Relaxed surfaces of CoNi3Si4 (P21/m)

Miller indices refer to the conventional cell with roughly a = 5.3 Å, b = 3.2 Å, c = 11.5 Å, beta = 90.1°. A slab's termination, or an adsorbate's site, needn't be the most stable one. Unless it was free, the lattice is the bulk crystal's, which may come from another functional.

A (012) slab with H added as an adsorbate (Co16HNi48Si64), relaxed in RPBE with the first 64 atoms held:
129
Lattice="10.4694 0 0 -0.0337 13.2526 0 0 0 24.47" pbc="T T F"
Si 0.903 8.915 5.932
Si 6.138 8.915 5.932
Si 0.89 2.28 6.029
Si 6.124 2.28 6.029
Si 1.658 5.57 5.989
Si 6.893 5.57 5.989
Si 1.666 12.236 5.997
Si 6.901 12.236 5.997
Co 0.024 0.302 6.688
Co 5.259 0.302 6.688
Ni 2.638 3.609 6.653
Ni 7.873 3.609 6.653
Ni -0.014 6.939 6.674
Ni 5.221 6.939 6.674
Ni 2.6 10.242 6.696
Ni 7.834 10.242 6.696
Ni 2.571 0.938 6.888
Ni 7.805 0.938 6.888
Co 0.079 4.234 6.934
Co 5.314 4.234 6.934
Ni 2.54 7.557 6.906
Ni 7.775 7.557 6.906
Ni 0.044 10.868 6.903
Ni 5.279 10.868 6.903
Si 4.27 2.269 7.596
Si 9.504 2.269 7.596
Si 3.596 5.571 7.566
Si 8.831 5.571 7.566
Si 4.265 8.91 7.58
Si 9.5 8.91 7.58
Si 3.587 12.241 7.609
Si 8.822 12.241 7.609
Si 0.938 0.835 8.669
Si 6.173 0.835 8.669
Si 1.628 4.124 8.652
Si 6.863 4.124 8.652
Si 0.953 7.459 8.675
Si 6.187 7.459 8.675
Si 1.625 10.79 8.692
Si 6.86 10.79 8.692
Ni 2.652 2.16 9.425
Ni 7.887 2.16 9.425
Ni 5.18 5.49 9.406
Ni 10.415 5.49 9.406
Ni 2.646 8.816 9.4
Ni 7.881 8.816 9.4
Co 5.183 12.137 9.371
Co 10.418 12.137 9.371
Co 0.015 2.778 9.653
Co 5.25 2.778 9.653
Ni 2.581 6.062 9.694
Ni 7.816 6.062 9.694
Ni 0.013 9.375 9.715
Ni 5.248 9.375 9.715
Ni 2.572 12.703 9.726
Ni 7.806 12.703 9.726
Si 4.34 0.806 10.499
Si 9.574 0.806 10.499
Si 3.567 4.08 10.485
Si 8.802 4.08 10.485
Si 4.253 7.418 10.498
Si 9.488 7.418 10.498
Si 3.635 10.777 10.517
Si 8.869 10.777 10.517
Si 1.564 2.476 11.457
Si 6.8 2.476 11.451
Si 0.951 5.826 11.473
Si 6.178 5.826 11.474
Si 1.636 9.176 11.489
Si 6.864 9.184 11.483
Si 0.86 12.446 11.473
Si 6.094 12.449 11.469
Ni 2.629 0.548 12.239
Ni 7.865 0.546 12.231
Ni 5.187 3.875 12.272
Ni 10.421 3.88 12.285
Ni 2.624 7.191 12.274
Ni 7.848 7.202 12.257
Co 5.186 10.478 12.317
Co 10.42 10.475 12.318
Ni 2.552 11.094 12.546
Ni 7.785 11.097 12.544
Co 0.018 1.116 12.601
Co 5.254 1.118 12.599
Ni 2.553 4.433 12.574
Ni 7.784 4.438 12.56
Ni 0.017 7.759 12.565
Ni 5.261 7.755 12.565
Si 3.572 2.457 13.279
Si 8.804 2.456 13.273
Si 4.249 5.789 13.306
Si 9.463 5.804 13.282
Si 3.583 9.128 13.323
Si 8.807 9.134 13.318
Si 4.265 12.42 13.304
Si 9.496 12.421 13.307
Si 1.615 1.002 14.361
Si 6.86 1.015 14.359
Si 0.909 4.343 14.438
Si 6.202 4.346 14.411
Si 1.618 7.69 14.4
Si 6.856 7.657 14.412
Si 0.933 10.983 14.38
Si 6.174 10.979 14.379
Co 5.134 9.009 15.043
Co 10.357 9.016 15.038
Ni 5.161 2.385 15.053
Ni 10.393 2.37 15.05
Ni 2.657 5.694 15.064
Ni 7.933 5.682 15.13
Ni 2.637 12.311 15.086
Ni 7.867 12.316 15.097
Ni 2.597 3.007 15.274
Ni 7.856 3.001 15.277
Ni -0.015 6.324 15.251
Ni 5.219 6.309 15.306
Ni 2.57 9.643 15.319
Ni 7.801 9.63 15.321
Co 5.187 12.947 15.284
Co 10.413 12.942 15.292
Si 4.321 10.967 15.941
Si 9.546 10.965 15.944
Si 3.544 1.016 15.969
Si 8.78 1.028 15.977
Si 4.297 4.332 16.025
Si 3.547 7.678 15.987
Si 8.79 7.663 15.982
Si 9.545 4.298 16.16
H 9.97 4.349 17.603

A (012) slab with H added as an adsorbate (Co16HNi48Si64), relaxed in RPBE with the first 64 atoms held:
129
Lattice="10.4694 0 0 -0.0337 13.2526 0 0 0 24.47" pbc="T T F"
Si 0.903 8.915 5.932
Si 6.138 8.915 5.932
Si 0.89 2.28 6.029
Si 6.124 2.28 6.029
Si 1.658 5.57 5.989
Si 6.893 5.57 5.989
Si 1.666 12.236 5.997
Si 6.901 12.236 5.997
Co 0.024 0.302 6.688
Co 5.259 0.302 6.688
Ni 2.638 3.609 6.653
Ni 7.873 3.609 6.653
Ni -0.014 6.939 6.674
Ni 5.221 6.939 6.674
Ni 2.6 10.242 6.696
Ni 7.834 10.242 6.696
Ni 2.571 0.938 6.888
Ni 7.805 0.938 6.888
Co 0.079 4.234 6.934
Co 5.314 4.234 6.934
Ni 2.54 7.557 6.906
Ni 7.775 7.557 6.906
Ni 0.044 10.868 6.903
Ni 5.279 10.868 6.903
Si 4.27 2.269 7.596
Si 9.504 2.269 7.596
Si 3.596 5.571 7.566
Si 8.831 5.571 7.566
Si 4.265 8.91 7.58
Si 9.5 8.91 7.58
Si 3.587 12.241 7.609
Si 8.822 12.241 7.609
Si 0.938 0.835 8.669
Si 6.173 0.835 8.669
Si 1.628 4.124 8.652
Si 6.863 4.124 8.652
Si 0.953 7.459 8.675
Si 6.187 7.459 8.675
Si 1.625 10.79 8.692
Si 6.86 10.79 8.692
Ni 2.652 2.16 9.425
Ni 7.887 2.16 9.425
Ni 5.18 5.49 9.406
Ni 10.415 5.49 9.406
Ni 2.646 8.816 9.4
Ni 7.881 8.816 9.4
Co 5.183 12.137 9.371
Co 10.418 12.137 9.371
Co 0.015 2.778 9.653
Co 5.25 2.778 9.653
Ni 2.581 6.062 9.694
Ni 7.816 6.062 9.694
Ni 0.013 9.375 9.715
Ni 5.248 9.375 9.715
Ni 2.572 12.703 9.726
Ni 7.806 12.703 9.726
Si 4.34 0.806 10.499
Si 9.574 0.806 10.499
Si 3.567 4.08 10.485
Si 8.802 4.08 10.485
Si 4.253 7.418 10.498
Si 9.488 7.418 10.498
Si 3.635 10.777 10.517
Si 8.869 10.777 10.517
Si 1.562 2.473 11.454
Si 6.809 2.474 11.46
Si 0.949 5.839 11.473
Si 6.192 5.841 11.476
Si 1.643 9.175 11.481
Si 6.88 9.181 11.493
Si 6.098 12.45 11.469
Si 0.874 12.471 11.467
Ni 7.868 0.547 12.256
Ni 2.635 0.554 12.253
Ni 5.193 3.884 12.257
Ni 10.424 3.885 12.252
Ni 2.619 7.194 12.285
Ni 7.862 7.206 12.294
Co 5.188 10.473 12.312
Co 10.426 10.494 12.252
Ni 2.548 11.093 12.542
Ni 7.788 11.098 12.539
Co 0.023 1.119 12.615
Co 5.25 1.124 12.595
Ni 2.554 4.443 12.569
Ni 7.796 4.44 12.569
Ni 0.02 7.773 12.567
Ni 5.26 7.765 12.564
Si 3.574 2.469 13.277
Si 8.82 2.466 13.29
Si 4.25 5.797 13.3
Si 9.488 5.799 13.303
Si 3.575 9.133 13.321
Si 4.268 12.415 13.293
Si 9.513 12.408 13.302
Si 8.849 9.167 13.356
Si 0.902 10.952 14.338
Si 1.606 1.028 14.376
Si 6.845 1.019 14.354
Si 0.931 4.337 14.394
Si 6.176 4.349 14.391
Si 1.596 7.685 14.418
Si 6.851 7.702 14.417
Si 6.179 10.978 14.369
Co 5.122 9.025 15.041
Ni 2.621 12.319 15.046
Ni 7.875 12.32 15.025
Ni 5.157 2.391 15.059
Ni 10.386 2.386 15.109
Ni 2.659 5.699 15.064
Ni 7.896 5.702 15.062
Co 10.364 9.01 15.118
Ni 2.605 3.017 15.277
Ni 7.835 3.012 15.28
Ni 5.22 6.323 15.298
Ni 10.45 6.309 15.309
Ni 2.556 9.65 15.312
Co -0.032 12.948 15.303
Co 5.175 12.954 15.271
Ni 7.811 9.651 15.356
Si 4.302 10.981 15.917
Si 3.54 1.018 15.965
Si 8.755 1 15.975
Si 4.302 4.345 16.036
Si 3.542 7.69 15.977
Si 8.774 7.671 16.004
Si 9.548 10.991 16.005
Si 9.528 4.342 16.052
H 10.43 12.093 16.839
